Relaxed structures: R-3 MgTiO3(01-12) on I41/amd SrCu2O2(100)

2 cells of MgTiO3(01-12) on 1 of SrCu2O2(100), with [01-1-1] along [010]; the film is strained by −0.5% and −2.5% in the plane and +1.8% along its normal. The learned potential PET-MAD placed the film on the substrate, for up to three pairs of terminations. DFT then relaxed up to 6 Å on each side of the interface, with the rest of the substrate held and the rest of the film rigid, and the same atoms of each slab alone.

The interface (28 Cu, 20 Mg, 88 O, 14 Sr and 20 Ti atoms), relaxed in r2SCAN+rVV10:
170
Lattice="5.4182 0 0 0 9.8326 0 0 0 50.4" pbc="T T F"
Cu 5.415 0.547 7.13
O 5.417 2.386 7.587
Sr 2.707 2.336 7.713
O 2.704 4.696 7.725
Sr 0.001 4.889 7.69
Cu 1.364 8.477 7.655
Cu 4.051 8.473 7.659
O 0 7.284 7.832
O 2.708 9.695 7.835
Cu 2.71 5.971 9.003
Cu 0 1.541 9.297
O 2.712 7.276 10.324
O 5.416 0.026 10.432
O 2.71 2.389 10.388
Cu 1.355 3.643 10.381
Cu 4.063 3.644 10.381
O 0 4.889 10.417
Sr 5.417 7.349 10.381
Sr 2.709 9.758 10.405
Cu 2.71 6.097 11.725
Cu 0.001 1.19 11.822
O 2.709 0.013 13.12
O 0 2.471 13.12
Sr 2.709 2.458 13.12
Sr 0 4.916 13.12
O 2.709 4.903 13.12
O 0 7.361 13.12
Cu 1.355 8.604 13.12
Cu 4.064 8.604 13.12
Cu 0 1.229 14.475
Cu 2.709 6.145 14.475
Sr 2.709 0 15.829
O 2.709 2.445 15.829
Cu 1.355 3.687 15.829
Cu 4.064 3.687 15.829
O 0 4.929 15.829
Sr 0 7.374 15.829
O 2.709 7.388 15.829
O 0 9.819 15.829
Cu 0 1.229 17.184
Cu 2.709 6.145 17.184
O 2.709 0.013 18.538
O 0 2.471 18.538
Sr 2.709 2.458 18.538
Sr 0 4.916 18.538
O 2.709 4.903 18.538
O 0 7.361 18.538
Cu 1.355 8.604 18.538
Cu 4.064 8.604 18.538
Cu 5.412 1.204 19.847
Cu 2.703 6.096 19.922
O 0.006 4.883 21.219
O 2.695 7.341 21.247
O 5.4 9.827 21.199
O 2.717 2.431 21.305
Cu 1.346 3.632 21.257
Cu 4.074 3.649 21.268
Sr 5.404 7.364 21.266
Sr 2.695 9.797 21.282
Cu 0.023 1.325 22.481
Cu 2.702 6.404 22.835
O 2.634 0.003 23.911
Sr 0.103 4.847 23.887
Cu 1.328 8.49 23.92
Cu 3.938 8.466 23.881
Sr 2.776 2.414 24.003
O 5.346 7.239 23.977
O 0.051 2.304 24.061
O 2.623 5.211 24.233
Cu 5.305 0.529 24.753
O 4.5 4.252 25.942
O 1.855 3.388 26.041
O 4.542 9.184 26.008
Ti 2.796 4.977 26.08
O 1.825 8.232 26.081
Mg 5.391 7.411 26.182
Mg 0.024 2.584 26.328
Ti 2.75 9.723 26.438
O 1.268 1.016 26.899
O 1.231 5.914 26.922
O 3.799 1.606 27.016
O 3.79 6.493 27.018
Mg 5.16 0.062 27.868
Ti 2.408 2.56 27.862
Mg 5.074 4.987 27.853
Ti 2.307 7.279 27.856
O 3.149 4.173 28.2
O 3.095 9.044 28.174
O 0.471 3.183 28.299
O 0.444 8.062 28.315
O 2.245 1.802 29.584
O 2.24 6.698 29.61
O 4.985 0.835 29.731
O 4.983 5.748 29.75
Mg 3.057 0.019 30.038
Ti 0.347 2.491 30.012
Ti 0.321 7.405 30.031
Mg 3.067 4.919 30.056
O 4.345 3.421 30.79
O 4.326 8.35 30.785
O 1.48 3.983 30.89
O 1.475 8.902 30.882
Ti 0.063 0.013 31.642
Mg 2.756 2.489 31.625
Ti 0.063 4.929 31.642
Mg 2.756 7.406 31.625
O 0.822 1.664 31.922
O 0.822 6.58 31.922
O 3.561 0.698 32.036
O 3.561 5.614 32.036
O 5.352 4.261 33.382
O 5.352 9.177 33.382
O 2.675 3.293 33.498
O 2.675 8.209 33.498
Ti 3.433 0.03 33.775
Mg 0.739 2.469 33.793
Ti 3.433 4.946 33.775
Mg 0.739 7.386 33.793
O 2.016 0.983 34.539
O 2.016 5.899 34.539
O 4.572 1.517 34.635
O 4.572 6.433 34.635
Mg 0.431 0.031 35.381
Ti 3.156 2.471 35.398
Mg 0.431 4.948 35.381
Ti 3.156 7.387 35.398
O 3.916 4.122 35.678
O 3.916 9.039 35.678
O 1.236 3.156 35.792
O 1.236 8.072 35.792
O 3.027 1.802 37.138
O 3.027 6.719 37.138
O 0.351 0.834 37.254
O 0.351 5.751 37.254
Mg 3.833 0.011 37.549
Ti 1.108 2.488 37.531
Mg 3.833 4.928 37.549
Ti 1.108 7.404 37.531
O 5.11 3.441 38.295
O 5.11 8.357 38.295
O 2.258 3.989 38.379
O 2.258 8.905 38.379
Ti 0.843 0.005 39.148
Mg 3.517 2.499 39.123
Ti 0.843 4.921 39.148
Mg 3.517 7.415 39.123
O 1.604 1.668 39.424
O 1.604 6.585 39.424
O 4.35 0.723 39.567
O 4.35 5.639 39.567
O 0.726 4.241 40.854
O 0.726 9.157 40.854
O 3.474 3.288 40.994
O 3.474 8.204 40.994
Ti 4.249 0.129 41.325
Mg 1.428 2.405 41.321
Ti 4.249 5.045 41.325
Mg 1.428 7.322 41.321
O 2.757 0.924 42.075
O 2.757 5.84 42.075
O 5.325 1.461 42.231
O 5.325 6.378 42.231
Ti 3.753 2.659 42.739
Ti 3.753 7.575 42.739
Mg 1.187 4.821 42.836
Mg 1.187 9.738 42.836
O 4.763 4.068 43.137
O 4.763 8.985 43.137
O 2.123 3.153 43.28
O 2.123 8.07 43.28

The strained slab of R-3 MgTiO3(01-12) alone (20 Mg, 60 O and 20 Ti atoms), relaxed in r2SCAN+rVV10:
100
Lattice="5.4182 0 0 0 9.8326 0 0 0 30.72" pbc="T T F"
O 4.478 4.284 6.663
O 4.477 9.201 6.664
O 1.828 3.354 6.802
O 1.827 8.271 6.802
Mg 5.403 2.606 7.097
Mg 5.403 7.522 7.097
Ti 2.838 4.764 7.2
Ti 2.837 9.68 7.2
O 1.268 1.044 7.707
O 1.268 5.96 7.708
O 3.839 1.587 7.874
O 3.839 6.503 7.874
Mg 5.167 0.104 8.619
Ti 2.344 2.377 8.611
Mg 5.167 5.021 8.619
Ti 2.343 7.293 8.611
O 3.119 4.135 8.948
O 3.119 9.051 8.948
O 0.447 3.195 9.088
O 0.447 8.111 9.088
O 2.238 1.788 10.373
O 2.238 6.704 10.373
O 4.987 0.841 10.516
O 4.987 5.758 10.517
Mg 3.069 0.01 10.818
Ti 0.329 2.504 10.793
Mg 3.069 4.926 10.818
Ti 0.329 7.421 10.794
O 4.331 3.435 11.563
O 4.331 8.351 11.563
O 1.478 3.99 11.657
O 1.478 8.906 11.657
Ti 0.063 0.022 12.415
Mg 2.756 2.498 12.399
Ti 0.063 4.938 12.415
Mg 2.756 7.415 12.399
O 0.822 1.673 12.695
O 0.822 6.589 12.695
O 3.561 0.707 12.809
O 3.561 5.623 12.809
O 5.352 4.269 14.155
O 5.352 9.186 14.155
O 2.675 3.301 14.271
O 2.675 8.218 14.271
Ti 3.433 0.038 14.548
Ti 3.433 4.955 14.548
Mg 0.739 2.478 14.567
Mg 0.739 7.394 14.567
O 2.017 0.992 15.312
O 2.017 5.908 15.312
O 4.572 1.526 15.408
O 4.572 6.442 15.408
Mg 0.432 0.04 16.154
Ti 3.157 2.48 16.171
Mg 0.432 4.956 16.154
Ti 3.157 7.396 16.171
O 3.916 4.131 16.451
O 3.916 9.047 16.451
O 1.236 3.165 16.565
O 1.236 8.081 16.565
O 3.027 1.811 17.911
O 3.027 6.728 17.911
O 0.351 0.843 18.027
O 0.351 5.759 18.027
Mg 3.833 0.02 18.322
Ti 1.109 2.497 18.304
Mg 3.833 4.936 18.322
Ti 1.109 7.413 18.304
O 5.11 3.45 19.068
O 5.11 8.366 19.068
O 2.258 3.997 19.152
O 2.258 8.914 19.152
Ti 0.843 0.013 19.921
Mg 3.517 2.508 19.896
Ti 0.843 4.93 19.921
Mg 3.517 7.424 19.896
O 1.604 1.677 20.198
O 1.604 6.593 20.198
O 4.35 0.731 20.34
O 4.35 5.648 20.34
O 0.726 4.249 21.627
O 0.726 9.166 21.627
O 3.474 3.297 21.767
O 3.474 8.213 21.767
Ti 4.249 0.138 22.098
Mg 1.428 2.414 22.094
Ti 4.249 5.054 22.098
Mg 1.428 7.331 22.094
O 2.757 0.932 22.848
O 2.757 5.849 22.848
O 5.325 1.47 23.004
O 5.325 6.386 23.004
Ti 3.753 2.668 23.513
Ti 3.753 7.584 23.513
Mg 1.188 4.83 23.609
Mg 1.188 9.746 23.609
O 4.763 4.077 23.91
O 4.763 8.993 23.91
O 2.123 3.162 24.054
O 2.123 8.078 24.054
